Relaxed structures: F-43m AlAs(100) on Pm-3m KMgH3(100)

2 cells of AlAs(100) on 2 of KMgH3(100), with [001] along [011]; the film is strained by −0.8% and −0.8% in the plane and +0.8% along its normal. The learned potential PET-MAD placed the film on the substrate, for up to three pairs of terminations. DFT then relaxed up to 6 Å on each side of the interface, with the rest of the substrate held and the rest of the film rigid, and the same atoms of each slab alone.

The interface (14 Al, 14 As, 30 H, 10 K and 10 Mg atoms), relaxed in r2SCAN+rVV10:
78
Lattice="3.9735 3.9735 0 -3.9735 3.9735 0 0 0 56" pbc="T T F"
H 1.977 1.982 7.444
K -0.002 7.941 7.505
Mg -1.986 5.955 9.32
H -0.066 1.938 9.472
H -2.037 3.908 9.475
H 2.034 4.033 9.473
H 0.061 6.008 9.473
Mg 1.986 5.956 9.684
H 1.984 1.985 11.425
K -0.003 3.971 11.421
H 1.984 5.961 11.542
K 0 7.946 11.46
Mg -1.987 1.987 13.454
H 0 1.987 13.454
Mg 1.987 1.987 13.454
H -1.987 3.974 13.454
H 1.987 3.973 13.454
H 0 5.96 13.454
K 0 0 15.44
H -1.987 1.987 15.44
H 1.987 1.987 15.44
K 0 3.974 15.44
Mg -1.987 1.987 17.427
H 0 1.987 17.427
Mg 1.987 1.987 17.427
H -1.987 3.974 17.427
H 1.987 3.973 17.427
H 0 5.96 17.427
K 0 0 19.414
H -1.987 1.987 19.414
H 1.987 1.987 19.414
K 0 3.974 19.414
Mg -1.987 1.987 21.401
H 0 1.987 21.401
Mg 1.987 1.987 21.401
H -1.987 3.974 21.401
H 1.987 3.973 21.401
H 0 5.96 21.401
H 1.968 5.941 23.336
H 2.002 2.006 23.407
K 0.012 3.982 23.372
K 3.964 3.97 23.421
Mg -1.965 2.021 25.22
H -0.031 2.058 25.317
H -1.906 3.959 25.267
H 1.976 4.001 25.411
Mg -2.014 5.928 25.407
H 0.04 5.94 25.448
K 0.191 4.057 27.337
As -2.645 5.156 28.162
H 1.979 5.441 28.694
Al -0.629 1.393 29.561
Al -1.305 5.451 30.042
As -0.667 3.377 31.131
As 3.277 3.498 31.191
Al -2.659 3.406 32.589
Al 1.279 3.461 32.618
As 1.29 1.441 34.016
As 1.283 5.428 34.047
Al -0.701 1.448 35.456
Al -0.7 5.422 35.456
As -0.701 3.435 36.885
As 3.273 3.435 36.885
Al -2.687 3.435 38.314
Al 1.286 3.435 38.314
As 1.286 1.448 39.742
As 1.286 5.421 39.742
Al -0.701 1.448 41.171
Al -0.7 5.422 41.171
As -0.701 3.435 42.6
As 3.273 3.435 42.6
Al -2.664 3.44 44.019
Al 1.264 3.442 44.025
As 1.29 1.449 45.457
As 1.285 5.431 45.465
Al -0.697 0.949 46.79
Al -0.703 5.946 46.794
As 3.25 3.449 48.59

The strained slab of F-43m AlAs(100) alone (14 Al and 14 As atoms), relaxed in r2SCAN+rVV10:
28
Lattice="3.9735 3.9735 0 -3.9735 3.9735 0 0 0 33.6" pbc="T T F"
As 1.281 1.429 6.52
Al -0.182 1.451 8.302
Al -1.23 5.425 8.303
As -0.703 3.438 9.644
As 3.266 3.438 9.645
Al -2.692 3.414 11.09
Al 1.282 3.459 11.095
As 1.282 1.449 12.508
As 1.282 5.425 12.531
Al -0.705 1.451 13.943
Al -0.705 5.424 13.943
As -0.705 3.437 15.372
As 3.269 3.437 15.372
Al -2.692 3.437 16.8
Al 1.282 3.437 16.8
As 1.282 1.451 18.229
As 1.282 5.424 18.229
Al -0.705 1.451 19.658
Al -0.705 5.424 19.658
As -0.705 3.437 21.087
As 3.269 3.437 21.087
Al -2.669 3.442 22.506
Al 1.259 3.445 22.511
As 1.285 1.452 23.943
As 1.281 5.434 23.951
Al -0.701 0.951 25.276
Al -0.707 5.949 25.281
As 3.245 3.452 27.077

The interface (14 Al, 14 As, 30 H, 10 K and 10 Mg atoms), relaxed in r2SCAN+rVV10:
78
Lattice="3.9735 3.9735 0 -3.9735 3.9735 0 0 0 53.76" pbc="T T F"
H 1.977 1.982 7.1
K -0.002 7.941 7.162
Mg -1.986 5.955 8.976
H -0.066 1.938 9.128
H -2.037 3.908 9.131
H 2.034 4.033 9.129
H 0.061 6.008 9.129
Mg 1.986 5.956 9.34
H 1.984 1.985 11.081
K -0.003 3.971 11.077
K 0 7.946 11.116
H 1.984 5.961 11.198
Mg -1.987 1.987 13.11
H 0 1.987 13.11
Mg 1.987 1.987 13.11
H -1.987 3.974 13.11
H 1.987 3.973 13.11
H 0 5.96 13.11
K 0 0 15.097
H -1.987 1.987 15.097
H 1.987 1.987 15.097
K 0 3.974 15.097
Mg -1.987 1.987 17.083
H 0 1.987 17.083
Mg 1.987 1.987 17.083
H -1.987 3.974 17.083
H 1.987 3.973 17.083
H 0 5.96 17.083
K 0 0 19.07
H -1.987 1.987 19.07
H 1.987 1.987 19.07
K 0 3.974 19.07
Mg -1.987 1.987 21.057
H 0 1.987 21.057
Mg 1.987 1.987 21.057
H -1.987 3.974 21.057
H 1.987 3.973 21.057
H 0 5.96 21.057
K 0 3.969 23.041
H -1.982 5.946 23
H -1.984 1.989 23.061
K -3.966 3.966 23.085
Mg -1.984 5.961 24.896
H 0.041 2.023 25.044
H 1.95 3.935 24.994
H -1.95 3.989 25.055
H -0.026 5.917 25.056
Mg 2 5.935 25.059
K -0.026 3.995 26.957
H 2.077 5.758 27.04
Al 2.173 5.664 28.761
As 2.134 3.39 29.351
As -1.857 3.904 29.492
Al 0.162 3.619 30.896
Al 0.115 7.579 30.9
As 0.138 1.627 32.326
As 0.155 5.6 32.337
Al -1.842 5.593 33.75
Al 2.136 5.603 33.761
As -1.839 3.61 35.184
As 2.135 3.61 35.184
Al 0.148 3.61 36.612
Al 0.148 7.583 36.612
As 0.148 1.623 38.041
As 0.148 5.597 38.041
Al -1.839 5.597 39.47
Al 2.135 5.597 39.47
As -1.839 3.61 40.898
As 2.135 3.61 40.898
Al 0.148 3.61 42.327
Al 0.148 7.583 42.327
As 0.149 1.637 43.748
As 0.148 5.583 43.75
Al -1.84 5.604 45.21
Al 2.137 5.601 45.208
Al 0.146 3.618 46.561
As -2.14 3.615 46.692
As 2.432 3.616 46.697

The strained slab of F-43m AlAs(100) alone (14 Al and 14 As atoms), relaxed in r2SCAN+rVV10:
28
Lattice="3.9735 3.9735 0 -3.9735 3.9735 0 0 0 30.72" pbc="T T F"
As 2.15 3.288 6.692
As -1.825 3.88 6.691
Al 2.147 5.571 6.757
Al 0.162 3.584 8.197
Al 0.162 7.559 8.197
As 0.15 1.598 9.652
As 0.175 5.571 9.652
Al -1.824 5.571 11.068
Al 2.15 5.571 11.083
As -1.825 3.584 12.501
As 2.149 3.584 12.501
Al 0.162 3.584 13.93
Al 0.162 7.558 13.93
As 0.162 1.598 15.359
As 0.162 5.571 15.359
Al -1.825 5.571 16.787
Al 2.149 5.571 16.787
As -1.825 3.584 18.216
As 2.149 3.584 18.216
Al 0.162 3.584 19.645
Al 0.162 7.558 19.645
As 0.162 1.612 21.065
As 0.162 5.557 21.068
Al -1.826 5.578 22.527
Al 2.151 5.576 22.526
Al 0.16 3.592 23.879
As -2.126 3.589 24.01
As 2.446 3.59 24.014
